Relaxed structures: amorphous Sb45Ge16S39

A learned potential made each cell by melting and quenching, and DFT then relaxed it at 0 K.

A cell of the glass, with its volume free (Ge16S38Sb44), relaxed in r2SCAN+rVV10:
98
Lattice="14.084 0 0 0 14.084 0 0 0 14.084" pbc="T T T"
S 1.774 5.606 0.025
Sb 12.258 10.741 0.043
S 9.291 8.07 0.449
S 5.135 10.303 0.418
Ge 10.981 6.561 0.537
Sb 8.423 12.217 1.176
S 12.888 7.384 1.274
S 1.574 9.725 1.339
S 13.628 12.698 1.391
Sb 6.783 4.645 1.746
Sb 13.149 2.921 1.818
Ge 0.233 5.53 1.801
S 7.951 2.409 1.852
S 10.231 4.934 1.884
S 4.421 6.851 1.927
S 3.258 12.732 2.132
Sb 4.125 3.529 2.227
S 1.296 1.907 2.261
Ge 1.271 11.747 2.374
S 10.385 11.938 2.36
S 7.033 12.586 3.146
Sb 5.335 1.12 3.212
Sb 1.731 7.271 3.677
Sb 5.691 8.117 3.73
S 9.607 7.866 3.887
Ge 10.36 5.765 3.971
Ge 6.975 4.363 4.357
Sb 2.768 4.724 4.644
S 0.793 11.635 4.569
Sb 12.703 13.055 4.596
Sb 3.38 9.536 4.653
S 12.448 5.54 4.755
Sb 8.781 12.218 4.846
S 9.972 0.335 4.892
Sb 13.576 1.753 5.048
Sb 3.32 0.174 5.065
S 6.561 2.252 5.053
Sb 13.334 7.856 5.065
S 9.09 4.389 5.18
Ge 5.168 5.874 5.151
S 4.742 12.348 5.818
S 7.246 9.548 5.872
Ge 9.208 8.444 6.013
S 10.796 9.909 6.581
Sb 11.614 2.978 6.79
Sb 6.829 13.239 6.868
Sb 10.084 0.604 7.348
Sb 3.492 1.923 7.347
S 5.177 6.085 7.387
Sb 2.909 9.017 7.415
S 8.967 6.815 7.473
Sb 12.562 13.055 7.543
Sb 1.332 4.905 7.637
Sb 0.681 0.846 7.686
Sb 2.132 11.731 7.841
Sb 0.042 7.521 7.851
Sb 5.698 3.728 8.001
Sb 7.069 10.614 8.109
Sb 9.954 10.542 8.816
Sb 13.54 3.08 8.981
Sb 13.829 10.861 9.132
Sb 11.976 6.156 9.211
Sb 4.294 13.904 9.155
Ge 9.954 7.877 9.255
Sb 4.974 8.457 9.452
Ge 2.635 5.309 9.982
S 4.545 4.093 10.2
S 10.034 2.481 10.255
S 7.73 13.703 10.444
Ge 6.238 1.365 10.493
Sb 7.897 3.68 10.479
S 2.873 7.458 10.565
Sb 2.038 0.688 10.724
S 11.216 13.252 10.723
S 8.533 7.271 10.912
S 4.601 10.491 10.897
Ge 9.565 0.532 11.247
Sb 0.684 12.347 11.441
Sb 13.118 6.947 11.739
S 11.32 9.478 11.808
Sb 0.845 4.684 12.01
S 8.073 10.572 12.183
Ge 9.359 8.717 12.402
Ge 6.018 9.767 12.469
S 11.26 5.572 12.652
S 5.905 7.562 12.697
Ge 5.593 1.287 12.9
S 8.06 4.173 12.884
Sb 12.514 13.344 12.85
Sb 13.406 2.384 13.081
Sb 0.723 9.807 13.076
S 9.56 0.797 13.478
Sb 3.736 3.111 13.47
Ge 7.733 2.131 13.752
S 5.687 13.329 13.796
Ge 3.605 12.267 13.916
Sb 1.77 1.082 13.986
Sb 3.815 8.136 14.013

A cell of the glass, with its volume free (Ge16S40Sb46), relaxed in r2SCAN+rVV10:
102
Lattice="14.1677 0 0 0 14.1677 0 0 0 14.1677" pbc="T T T"
S 12.094 4.914 0.076
Ge 3.113 5.967 0.261
S 4.542 7.66 0.291
Sb 8.697 8.669 0.314
Sb 1.585 12.672 0.454
Sb 0.134 3.42 0.682
Sb 2.429 1.197 0.76
S 12.943 1.396 0.809
Sb 10.872 2.773 0.813
S 7.847 2.866 0.811
Sb 5.487 13.995 1.166
Sb 7.195 5.202 1.352
Ge 13.707 8.047 1.414
S 1.468 9.234 1.396
Sb 7.63 12.189 1.953
Sb 12.033 11.326 2.078
Sb 9.67 14.091 2.374
S 2.506 5.6 2.465
Sb 9.683 5.758 2.876
Sb 0.172 12.768 2.945
Ge 0.166 6.151 3.025
S 12.411 9.024 2.977
S 13.539 4.088 3.054
Sb 5.663 1.879 3.157
S 3.465 11.293 3.51
Sb 4.115 7.308 3.551
Sb 1.238 10.215 3.699
S 7.85 7.074 3.839
S 9.753 3.267 3.884
S 9.403 10.1 3.977
Sb 6.154 5.265 4.118
S 6.881 12.613 4.357
Sb 8.18 1.163 4.495
Sb 10.72 12.193 4.454
S 1.875 1.168 4.684
S 6.046 9.312 4.935
Sb 4.209 0.531 5.307
Ge 7.781 10.73 5.329
S 10.821 6.151 5.351
Ge 0.123 6.957 5.447
S 12.706 0.356 5.541
Ge 2.599 7.259 5.791
Sb 4.409 10.958 5.769
Sb 10.597 3.927 6.201
S 12.179 10.252 6.201
Ge 0.643 0.235 6.301
S 4.702 2.717 6.295
S 14.026 4.856 6.412
S 1.247 12.183 6.451
S 8.132 3.711 6.646
S 2.94 9.276 6.793
Sb 6.393 7.108 7.167
Ge 12.661 8.131 7.159
S 3.229 5.832 7.447
S 8.256 10.855 7.415
Ge 13.734 11.098 7.519
Ge 11.609 0.104 7.612
S 6.633 0.053 7.673
Sb 9.299 7.637 7.692
Ge 1.265 4.978 8.086
S 3.288 0.114 8.281
Sb 5.095 1.725 8.523
S 0.153 9.216 8.509
Ge 0.49 1.294 8.567
S 12.543 1.985 8.724
S 1.996 2.977 8.784
Ge 8.07 4.33 8.763
Sb 5.724 9.38 8.924
Sb 8.804 0.677 8.963
S 6.191 5.455 9.035
S 9.946 5.55 8.974
S 12.911 12.616 8.96
Sb 3.149 11.83 9.65
S 0.438 6.03 9.912
S 7.897 2.666 10.236
Sb 8.311 8.667 10.254
Sb 3.837 7.645 10.415
Sb 10.256 10.719 10.425
Sb 0.868 13.614 10.531
Sb 7.914 12.5 10.555
Sb 3.828 3.747 11.432
Sb 10.88 0.449 11.461
Ge 1.329 4.726 11.523
Sb 14.022 10.207 11.621
Sb 4.807 13.244 11.569
Sb 2.693 9.892 11.836
Ge 12.021 4.479 11.88
S 14.037 3.088 11.978
Sb 2.759 1.101 12.125
S 7.004 5.782 12.388
Sb 9.265 6.788 12.36
Ge 5.592 7.57 12.422
S 10.46 2.686 12.454
Sb 6.866 9.898 12.672
Sb 13.414 12.81 12.923
Sb 12.605 8.189 13.065
Sb 8.751 13.578 13.091
S 1.298 6.328 13.192
Sb 6.686 1.462 13.257
Sb 10.711 10.396 13.307
Sb 4.348 11.384 13.775
S 4.132 4.064 13.893

A cell of the glass, with its volume free (Ge16S38Sb44), relaxed in r2SCAN+rVV10:
98
Lattice="14.0202 0 0 0 14.0202 0 0 0 14.0202" pbc="T T T"
S 6.704 0.451 0.298
Ge 11.3 3.815 0.344
Ge 1.162 8.66 0.392
S 11.066 13.581 0.387
Sb 4.296 1.18 0.488
Sb 13.576 1.058 0.588
S 12.618 8.41 0.566
Sb 11.882 11.077 0.57
S 9.399 2.553 0.713
Sb 8.556 6.355 0.688
S 1.672 2.416 0.819
S 3.46 5.198 1.038
S 1.594 10.853 1.207
Sb 5.241 3.563 1.825
S 12.586 2.695 2.215
Sb 0.32 4.69 2.188
Sb 6.585 9.144 2.184
Sb 8.525 4.025 2.481
S 4.341 12.372 2.481
S 1.356 7.519 2.605
Sb 9.479 8.747 2.551
S 8.302 11.955 2.618
Sb 9.744 13.975 2.554
Ge 13.194 7.891 2.674
S 12.251 5.901 2.909
S 6.085 6.8 2.914
Sb 2.655 10.791 3.401
S 6.42 1.097 3.745
S 11.71 13.254 3.869
S 12.658 9.479 4.114
S 1.017 12.512 4.118
Ge 4.696 13.784 4.16
S 3.056 1.246 4.385
Sb 10.691 3.808 4.679
Sb 9.64 6.764 4.715
Sb 8.988 10.847 4.774
Ge 7.005 7.194 4.966
Sb 4.574 3.09 5.129
S 2.258 4.254 5.148
Ge 11.662 1.088 5.197
Sb 8.352 0.594 5.325
Sb 6.356 9.758 5.467
S 13.934 1.206 5.691
S 3.186 8.011 5.774
S 4.958 12.552 5.99
Sb 8.214 3.345 6.06
S 13.852 6.276 6.246
Ge 0.754 13.193 6.218
Ge 2.051 6.139 6.263
S 5.955 5.734 6.368
Sb 13.304 8.695 6.443
Sb 10.407 8.466 6.977
S 10.713 0.226 7.159
Sb 6.993 13.047 7.308
Ge 4.658 7.286 7.386
S 13.457 11.927 7.544
S 12.354 3.629 7.561
S 4.496 2.534 7.764
S 2.323 13.574 7.772
Sb 0.574 2.614 8.021
S 3.127 5.793 8.317
Sb 6.609 8.849 8.344
Ge 6.172 1.277 8.522
Ge 11.444 1.826 8.544
Ge 8.035 2.943 8.721
Sb 10.523 6.183 8.785
Ge 1.214 12.004 8.997
Sb 2.517 9.662 9.198
Sb 5.083 11.038 9.399
S 13.325 1.108 9.536
Sb 6.641 4.931 9.902
S 9.867 2.395 10.002
S 12.524 6.914 10.045
Sb 12.603 9.463 10.078
Ge 1.741 6.646 10.202
S 1.041 4.159 10.253
S 7.7 12.769 10.304
Sb 9.855 10.076 10.366
Sb 11.135 12.681 10.517
Sb 8.549 6.863 10.83
Sb 5.682 0.111 10.872
S 3.84 6.566 11.338
Sb 12.845 4.365 11.353
Sb 1.114 12.736 11.602
Sb 4.095 2.66 11.967
Sb 2.462 10.208 12.026
Ge 12.878 11.355 12.064
Sb 5.266 11.015 12.313
Sb 7.591 1.741 12.443
Sb 9.085 12.99 12.524
S 12.336 2.172 12.748
S 9.943 5.777 12.656
Sb 6.271 4.278 12.809
Sb 6.535 8.444 13.313
Sb 9.456 10.172 13.267
Ge 2.29 4.066 13.353
Sb 0.241 5.771 13.403
Sb 3.833 7.399 13.632

A cell of the glass, with its volume free (Ge16S40Sb46), relaxed in r2SCAN+rVV10:
102
Lattice="14.1458 0 0 0 14.1458 0 0 0 14.1458" pbc="T T T"
Sb 0.541 6.927 0.014
Sb 7.123 10.137 0.111
Sb 8.907 0.008 0.437
S 6.963 5.95 0.883
Sb 13.662 11.394 0.891
S 1.875 3.719 1.048
Sb 11.049 8.173 1.229
S 4.17 8.932 1.195
S 10.149 3.831 1.499
S 4.051 0.76 1.793
Sb 3.63 11.272 1.96
S 10.743 0.188 2.069
Sb 5.274 4.715 2.182
Sb 11.12 11.011 2.29
Sb 6.528 12.511 2.27
Ge 2.399 2.048 2.512
Sb 13.188 6.652 2.499
S 0.398 1.063 2.691
Sb 7.861 8.745 2.683
Sb 1.011 9.858 2.744
S 7.504 1.965 2.888
Sb 9.141 5.622 2.9
Sb 12.075 3.845 3.068
Ge 5.252 8.49 3.106
Sb 5.571 0.613 3.783
Sb 1.859 6.842 3.789
Ge 9.261 0.38 3.88
S 4.592 6.446 3.897
Sb 8.19 11.211 4.162
S 3.152 3.095 4.324
Sb 7.158 4.143 4.443
S 4.25 9.99 4.469
S 12.946 12.725 4.635
Ge 0.542 14.089 4.625
S 10.895 5.24 4.74
Sb 11.966 8.871 4.807
S 2.541 13.09 4.811
S 10.738 1.822 5.059
Sb 1.091 4.313 5.086
Sb 0.036 10.634 5.356
S 7.613 6.509 5.926
S 1.532 7.968 5.934
Ge 9.172 3.126 6.097
Sb 6.2 10.178 6.096
S 0.595 1.227 6.444
Sb 10.24 10.147 6.645
S 7.554 1.402 6.766
S 5.462 12.405 6.817
Sb 2.738 0.037 7.043
Sb 9.001 13.457 7.021
Sb 12.657 6.677 7.113
S 1.97 4.481 7.346
S 4.6 7.554 7.345
S 5.515 4.018 7.647
Ge 6.265 6.083 7.644
Sb 2.34 6.82 8.023
Sb 9.891 7.213 7.963
S 1.606 12.23 8.064
Sb 12.597 3.869 8.243
Sb 12.345 10.794 8.454
Sb 9.815 4.268 8.683
S 7.846 10.241 8.771
Ge 6.996 2.637 8.91
Sb 6.948 12.608 8.872
Sb 10.388 0.847 8.991
Sb 12.901 13.582 9.107
S 5.202 1.131 9.398
S 7.218 6.697 9.615
Sb 13.573 8.011 9.609
S 1.462 1.848 9.841
S 4.307 11.607 10.084
Ge 2.194 12.222 10.224
S 3.541 4.905 10.356
Sb 6.263 9.02 10.407
Sb 13.59 5.181 10.6
Sb 10.881 8.008 10.653
Sb 10.484 10.992 10.697
S 8.955 14.135 10.812
Ge 1.693 3.78 11.022
S 0.946 10.626 11.085
Ge 2.306 0.303 11.282
Ge 9.734 3.889 11.417
S 3.622 8.257 11.54
Ge 4.685 0.886 11.557
S 11.372 2.338 11.819
Sb 12.532 12.738 11.855
S 7.688 3.209 12.117
Ge 5.333 11.501 12.177
Ge 10.516 0.32 12.439
S 7.796 8.609 12.358
Sb 6.989 5.63 12.479
Sb 3.934 6.033 12.555
S 6.055 13.652 12.646
Sb 10.308 6.176 12.895
Ge 2.127 9.596 12.903
S 4.576 2.67 12.988
Ge 2.328 2.76 13.222
S 1.372 0.734 13.276
Sb 12.849 4.868 13.381
Sb 12.953 9.083 13.406
S 3.334 11.59 13.427
Sb 9.663 11.414 13.93

A cell of the glass, with its volume free (Ge16S38Sb44), relaxed in r2SCAN+rVV10:
98
Lattice="14.0429 0 0 0 14.0429 0 0 0 14.0429" pbc="T T T"
Ge 6.233 8.254 -0.001
S 9.106 13.148 0.04
Sb 10.417 7.394 0.235
Sb 10.808 4.515 0.538
S 7.56 9.948 0.474
Sb 4.941 13.245 0.991
Sb 10.411 11.311 1.086
Ge 8.601 3.043 1.195
Sb 1.85 12.602 1.153
S 0.839 5.088 1.275
S 6.629 4.11 1.682
Ge 13.906 7.054 1.769
S 5.173 7.895 1.865
Ge 7.818 13.422 2.002
Sb 3.423 2.558 2.196
S 1.519 8.42 2.249
Sb 12.677 12.775 2.163
Sb 12.846 2.809 2.654
S 10.347 7.888 2.657
Sb 2.829 5.333 2.786
Sb 6.878 9.627 2.936
S 8.959 11.652 3.13
Sb 4.585 11.375 3.202
Ge 1.265 1.763 3.499
Ge 12.208 6.932 3.544
S 1.757 13.588 3.488
Sb 8.627 1.738 3.565
Ge 0.699 9.954 3.841
Sb 11.33 0.729 3.853
Sb 5.297 2.05 4.337
Sb 9.116 4.979 4.378
S 1.335 5.084 4.786
Sb 11.97 4.577 4.875
Sb 5.954 13.263 4.868
S 13.035 8.481 5.008
Sb 5.149 5.507 5.195
S 2.537 9.558 5.396
S 12.712 11.822 5.698
Sb 5.465 8.281 5.791
Sb 10.993 10.001 5.839
S 9.632 7.03 5.91
Sb 0.982 2.453 6.039
Sb 1.679 12.285 6.31
Ge 2.75 5.619 6.567
Ge 8.307 3.978 6.719
S 8.204 1.748 6.827
Sb 3.745 2.193 6.776
S 9.574 12.543 6.782
Sb 11.806 13.856 6.767
Ge 7.749 7.647 6.952
S 0.545 0.313 7.242
Sb 4.197 13.402 7.187
S 6.196 4.618 7.294
Sb 1.859 8.129 7.31
S 8.161 9.823 7.457
S 11.66 9.218 8.105
Sb 4.469 8.06 8.539
Ge 2.078 4.049 8.669
S 9.241 4.635 8.705
Sb 12.236 5.492 8.673
S 12.461 3.079 8.897
Ge 9.099 12.912 8.913
Sb 5.2 10.778 8.965
Sb 0.839 11.221 9.026
Ge 9.663 9.491 9.06
S 6.955 13.449 9.215
Sb 7.821 1.76 9.288
S 0.619 5.969 9.316
Sb 7.435 6.367 9.296
S 10.041 0.733 9.689
Sb 13.31 13.561 9.972
S 3.721 4.948 10.132
S 9.777 11.343 10.329
S 8.912 8.036 10.533
Sb 3.091 12.103 10.529
S 11.739 6.176 11.024
Ge 13.879 9.408 10.981
Sb 1.664 0.674 11.106
Ge 12.319 2.342 11.112
S 1.94 8.448 11.28
Sb 6.674 10.774 11.625
Sb 9.986 3.78 11.94
Sb 0.034 5.955 11.852
S 6.227 3.392 12.128
Sb 3.46 3.586 12.083
S 5.142 8.813 12.115
S 13.965 3.562 12.255
Sb 12.274 12.235 12.353
S 5.235 12.583 12.607
Sb 2.895 10.185 12.699
Sb 8.073 1.699 12.936
S 0.184 10.828 12.869
S 7.494 6.569 13.23
S 3.957 5.558 13.633
Ge 6.078 4.933 13.753
Sb 1.168 1.049 13.908
Sb 12.379 0.553 13.972
S 12.847 7.812 13.976

A cell of the glass, with its volume free (Ge16S40Sb46), relaxed in r2SCAN+rVV10:
102
Lattice="14.197 0 0 0 14.197 0 0 0 14.197" pbc="T T T"
Ge 11.476 3.097 0.03
S 1.671 1.028 0.337
S 3.452 8.37 0.444
Sb 9.332 12.362 0.656
Ge 10.852 8.941 0.792
S 8.826 9.959 0.811
S 4.137 3.676 0.91
Sb 8.019 3.019 1.101
S 2.335 11.791 1.061
S 12.018 1.186 1.157
S 13.757 7.775 1.43
S 4.97 0.247 1.589
Ge 3.299 1.751 1.599
Sb 10.214 4.888 1.774
S 5.817 11.142 1.988
Sb 5.976 6.769 2.16
Ge 5.927 4.121 2.328
Ge 4.041 12.506 2.272
Sb 13.869 2.107 2.551
Sb 13.212 5.707 2.646
Sb 8.008 0.554 2.68
Sb 12.411 9.441 2.906
S 2.617 6.344 2.978
Sb 2.009 8.734 3.187
Sb 8.624 6.935 3.442
S 14.187 13.987 3.412
S 2.725 2.194 3.748
S 10.062 0.341 4.02
S 10.017 10.792 4.091
S 4.26 9.357 4.212
Sb 11.525 7.148 4.406
S 3.282 12.677 4.402
Ge 1.871 0.26 4.547
Ge 7.901 9.843 4.531
Sb 11.926 2.949 4.663
Sb 8.477 4.416 4.841
Sb 6.384 1.044 5.031
Sb 5.65 3.832 4.995
S 7.106 12.018 5.337
Sb 2.17 6.026 5.429
S 0.917 8.146 5.4
Sb 11.248 11.616 6.148
Sb 9.112 1.134 6.172
Ge 12.077 5.208 6.182
Sb 3.628 9.782 6.516
Sb 12.61 0.877 6.55
Sb 4.547 7.056 6.833
S 8.336 9.005 6.755
Ge 1.097 0.752 6.866
Ge 5.615 11.623 6.964
Sb 10.769 8.901 7.117
Sb 0.944 11.208 7.12
S 1.69 2.933 7.173
Sb 9.73 4.625 7.402
Sb 8.933 12.763 7.566
S 13.6 5.766 7.745
Sb 4.702 14.065 7.666
S 5.825 4.093 8.447
Ge 0.011 3.744 8.48
S 13.103 12.117 8.472
S 12.531 2.265 8.571
S 2.875 6.487 8.58
Sb 2.097 13.333 8.739
Sb 8.209 6.656 8.788
Sb 6.603 10.01 8.875
S 1.19 9.588 8.97
S 8.441 2.029 9.228
S 10.557 13.522 9.472
Sb 3.402 4.271 9.662
Sb 10.395 8.218 9.962
Sb 6.235 13.566 10.048
Ge 7.067 3.538 10.159
Sb 13.454 10.469 10.249
S 5.069 11.424 10.44
S 0.834 4.32 10.469
S 11.525 4.252 10.794
Sb 4.584 8.137 10.78
S 2.886 1.545 10.927
S 8.175 5.329 10.91
Sb 8.678 10.323 10.909
Sb 9.329 0.675 11.055
S 0.604 11.992 11.708
S 13.621 1.172 11.755
Ge 11.511 2.274 11.895
S 6.367 2.743 12.115
Sb 4.814 0.787 12.168
Sb 4.336 5.679 12.211
Sb 12.616 5.895 12.264
S 1.054 8.266 12.255
Sb 11.087 11.915 12.486
Ge 1.377 2.614 12.551
Sb 6.696 8.921 12.599
Ge 3.019 9.322 12.59
Sb 3.355 11.959 12.99
Sb 13.516 13.386 13.343
S 7.371 12.792 13.362
S 12.272 10.068 13.601
Sb 6.926 6.24 13.74
Sb 10.142 6.673 13.715
Sb 2.005 6.556 13.792
Ge 5.817 11.222 13.916
S 13.443 4.307 13.974
